Relaxed surfaces of MnTiO3 (R3c)

Miller indices refer to the conventional cell with roughly a = 5.2 Å, c = 13.7 Å. A slab's termination, or an adsorbate's site, needn't be the most stable one. Unless it was free, the lattice is the bulk crystal's, which may come from another functional.

A (10-14) slab (16 Mn, 48 O and 16 Ti atoms), relaxed in r2SCAN+U with the first 32 atoms held:
80
Lattice="9.1855 0 0 3.2738 8.5823 0 0 0 25.6403" pbc="T T F"
Mn 1.598 1.101 11.259
Mn 4.713 3.246 11.259
Mn 7.828 5.392 11.259
Mn 10.942 7.537 11.259
Ti 7.562 2.046 11.555
Ti 10.677 4.191 11.555
Ti 4.606 6.337 11.555
Ti 7.721 8.482 11.555
O 6.227 0.41 11.797
O 8.673 3.526 11.797
O 3.271 4.701 11.797
O 5.717 7.817 11.797
O 1.816 2.515 12.82
O 6.111 2.946 12.82
O 8.045 6.806 12.82
O 3.155 7.237 12.82
O 4 0.775 13.439
O 8.221 1.315 13.439
O 10.229 5.066 13.439
O 5.265 5.606 13.439
Mn 6.032 0.991 13.994
Mn 9.147 3.137 13.994
Mn 3.076 5.282 13.994
Mn 6.191 7.428 13.994
Ti 2.811 1.936 14.29
Ti 5.925 4.082 14.29
Ti 9.04 6.227 14.29
Ti 12.155 8.373 14.29
O 1.475 0.3 14.532
O 3.921 3.417 14.532
O 7.705 4.592 14.532
O 10.151 7.708 14.532
O 8.371 6.997 7.408
O 6.417 3.229 7.45
O 4.353 1.044 8.068
O 8.708 1.671 8.083
O 10.608 5.191 8.061
O 5.384 5.911 8.061
Mn 6.433 1.359 8.202
Mn 6.604 7.59 8.259
Mn 9.431 3.53 8.492
Mn 3.381 5.482 8.54
Ti 6.181 4.371 8.712
Ti 9.353 6.445 8.685
O 1.845 0.494 8.921
O 10.627 8.022 8.866
Ti 9.119 0.23 9.002
Ti 3.258 1.992 9.024
O 4.154 3.63 9.08
O 8.026 4.885 9.132
O 6.58 2.558 10.133
O 1.613 3.024 10.075
O 3.596 6.921 10.094
O 7.924 7.433 10.109
O 8.813 0.858 10.761
O 3.747 1.474 10.78
O 5.782 5.149 10.804
O 10.035 5.739 10.81
O 6.136 2.339 15.545
O 1.438 3.007 15.466
O 3.298 6.656 15.543
O 7.631 7.123 15.555
O 3.531 1.304 16.23
O 8.412 0.656 16.284
O 5.56 4.939 16.278
Mn 4.423 3.161 16.597
Mn 7.536 4.822 16.766
O 9.536 5.366 16.769
Mn 10.595 7.204 16.924
Ti 7.299 8.299 16.876
Ti 6.992 1.577 16.976
Ti 10.63 3.796 17.09
Ti 4.179 6.194 17.062
O 3.16 4.531 17.423
O 5.801 0.113 17.526
O 5.7 7.569 17.498
Mn 0.911 0.546 17.597
O 7.34 3.051 17.83
O 3.154 7.276 18.092
O 1.152 2.438 18.155

A (11-20) slab (8 Mn, 24 O and 8 Ti atoms), relaxed in r2SCAN+U:
40
Lattice="5.4837 0 0 0.5326 7.5458 0 0 0 24.5977" pbc="T T F"
O 1.156 4.095 7.592
O 5.071 7.544 7.588
O 2.42 1.78 7.889
Mn 0.249 1.827 8.271
Mn 0.712 5.943 8.325
Ti 2.985 0.047 8.481
Ti 2.615 3.638 8.489
O 3.057 5.657 8.668
O 0.959 0.183 9.417
O 4.508 3.116 9.39
O 3.673 0.274 10.147
O 1.8 3.292 10.093
O 5.63 5.531 10.354
Ti 5.596 3.774 10.944
Mn 3.453 5.818 10.893
Ti 0.619 7.499 11.035
Mn 3.238 2.098 11.053
O 5.443 1.742 11.581
O 3.896 4.03 11.945
O 2.055 6.87 12.03
O 4.797 6.87 12.568
O 1.154 4.03 12.653
O 2.701 1.742 13.017
Mn 0.496 2.099 13.545
Ti 3.361 7.5 13.563
Ti 2.854 3.774 13.655
Mn 0.711 5.818 13.706
O 2.888 5.531 14.244
O 0.931 0.274 14.451
O 4.542 3.293 14.505
O 3.7 0.183 15.181
O 1.766 3.116 15.208
O 5.8 5.658 15.93
Ti 0.243 0.047 16.117
Ti 5.357 3.638 16.11
Mn 2.991 1.827 16.328
Mn 3.453 5.944 16.272
O 5.161 1.781 16.709
O 3.898 4.096 17.006
O 2.329 7.545 17.009

A (10-14) slab (8 Mn, 24 O and 8 Ti atoms), relaxed in r2SCAN+U with the first 20 atoms held:
40
Lattice="5.2107 0 0 0 7.5645 0 0 0 24.6167" pbc="T T F"
O 3.646 3.115 10.085
O 1.564 6.897 10.085
O 4.236 0.144 10.704
O 0.975 3.927 10.704
Mn 0 1.94 11.259
Mn 0 5.723 11.259
Ti 2.605 3.606 11.555
Ti 2.605 7.388 11.555
O 2.016 1.578 11.797
O 3.195 5.361 11.797
O 4.17 2.922 12.82
O 1.041 6.704 12.82
O 1.63 3.734 13.439
O 3.58 7.516 13.439
Mn 2.605 1.747 13.994
Mn 2.605 5.53 13.994
Ti 0 3.413 14.29
Ti 0 7.195 14.29
O 0.589 1.385 14.532
O 4.621 5.168 14.532
O 4.116 3.139 7.532
O 1.095 6.921 7.532
O 3.491 0.454 8.132
O 1.719 4.236 8.132
Mn 2.61 2.401 8.308
Mn 2.6 6.183 8.309
Ti 0.015 0.06 8.764
Ti 5.195 3.842 8.764
O 0.832 1.828 8.96
O 4.379 5.611 8.96
O 3.707 2.654 15.553
O 1.504 6.436 15.553
O 0.78 3.549 16.377
O 4.43 7.331 16.378
Mn 0.124 1.566 16.635
Mn 5.086 5.348 16.635
Ti 2.602 3.301 16.921
Ti 2.609 7.083 16.921
O 2.046 1.271 17.356
O 3.165 5.054 17.356

A (01-15) slab (10 Mn, 30 O and 10 Ti atoms), relaxed in r2SCAN+U with the first 18 atoms held:
50
Lattice="5.2107 0 0 2.6053 8.8083 0 0 0 26.2084" pbc="T T F"
Mn 2.605 8.055 11.17
Ti 2.605 4.696 11.44
O 6.775 6.244 11.516
O 0.589 1.355 11.812
O 4.236 5.372 12.048
Mn 2.605 1.725 12.345
Ti 5.211 7.174 12.614
O 6.252 8.722 12.691
O 2.016 3.833 12.986
O 3.58 7.85 13.222
Mn 5.211 4.202 13.519
Ti 5.211 0.843 13.788
O 4.17 2.391 13.865
O 5.8 6.311 14.161
O 1.63 1.519 14.397
Mn 2.605 6.68 14.694
Ti 2.605 3.321 14.963
O 3.646 4.869 15.04
O 2.527 4.736 7.097
Mn 5.387 0.747 7.839
O 3.688 7.768 7.812
Ti 2.628 6.17 8.052
O 4.659 2.498 8.384
Mn 2.718 3.215 8.499
O 6.127 6.753 8.508
O 1.857 1.298 8.895
Ti 5.225 8.401 9.106
O 3.266 5.305 9.566
O 4.307 0.284 9.652
Mn 5.265 5.531 10.009
Ti 5.156 2.294 10.211
O 6.323 3.769 10.274
O 4.606 7.716 10.659
O 3.614 2.93 10.932
O 7.226 8.762 15.317
Mn 2.625 0.178 15.617
O 6.212 3.96 15.596
Ti 5.217 5.796 16.207
O 4.184 7.362 16.297
O 3.235 2.344 16.483
O 6.862 6.445 16.791
Mn 5.182 2.887 17.034
O 0.934 1.12 17.53
Ti 2.565 8.067 17.531
O 4.675 4.79 17.616
Ti 2.552 1.708 18.141
O 3.675 0.264 18.162
Mn 2.848 5.187 18.487
O 3.058 7.152 18.888
O 2.465 3.274 18.962

A (11-26) slab (12 Mn, 36 O and 12 Ti atoms), relaxed in r2SCAN+U with the first 20 atoms held:
60
Lattice="7.5645 0 0 -3.5892 8.2807 0 0 0 24.2476" pbc="T T F"
O -0.089 8.2 10.792
Mn -1.263 4.371 10.889
Mn 2.52 4.371 10.889
O 2.157 2.29 11.047
O 0.723 5.474 11.09
O 5.94 1.178 11.436
Ti 0.403 1.814 11.47
Ti 4.185 1.814 11.47
O 3.694 6.235 11.48
O 4.506 3.634 11.734
O -0.089 3.282 12.513
Mn -1.07 7.733 12.61
Mn 2.713 7.733 12.61
O 0.723 0.556 12.811
O -1.432 5.653 12.768
O 3.694 1.317 13.201
O 2.351 4.54 13.157
Ti 0.596 5.176 13.191
Ti 4.378 5.176 13.191
O 0.917 6.996 13.455
O 5.054 4.137 7.116
O -0.574 1.973 7.311
Mn -1.526 5.925 7.447
Mn 2.301 6.049 7.581
O 0.517 5.049 7.655
O 2.197 2.584 7.769
O 4.151 6.84 7.755
Ti 0.421 3.188 8.023
O -0.385 7.564 8.13
Ti 3.903 3.37 8.164
Mn 6.228 1.011 8.941
Mn 2.361 0.9 9.021
O 3.286 4.811 9.105
O 2.098 7.256 9.298
O 4.451 2.074 9.379
Ti 4.188 6.759 9.633
O -1.661 5.966 9.704
Ti 0.307 6.822 9.692
O -0.17 2.945 9.791
O 0.544 0.304 9.958
Mn 6.128 2.444 13.746
Mn 2.735 2.722 14.29
O 3.914 6.538 14.329
O 6.108 0.607 14.535
O 4.783 3.802 14.533
O -1.227 7.902 14.908
Ti 0.467 0.124 15.017
O 0.005 4.765 14.995
Ti 4.298 0.124 15.108
O 0.921 2.085 15.12
O 3.969 1.782 15.984
Mn -1.098 6.269 16.136
Ti 0.624 3.508 16.178
O 0.959 7.111 16.318
Ti 4.796 3.493 16.415
Mn 2.924 6.175 16.392
O 2.289 4.114 16.574
O 4.087 7.911 16.611
O 4.813 5.244 16.854
O -1.064 3.138 16.95
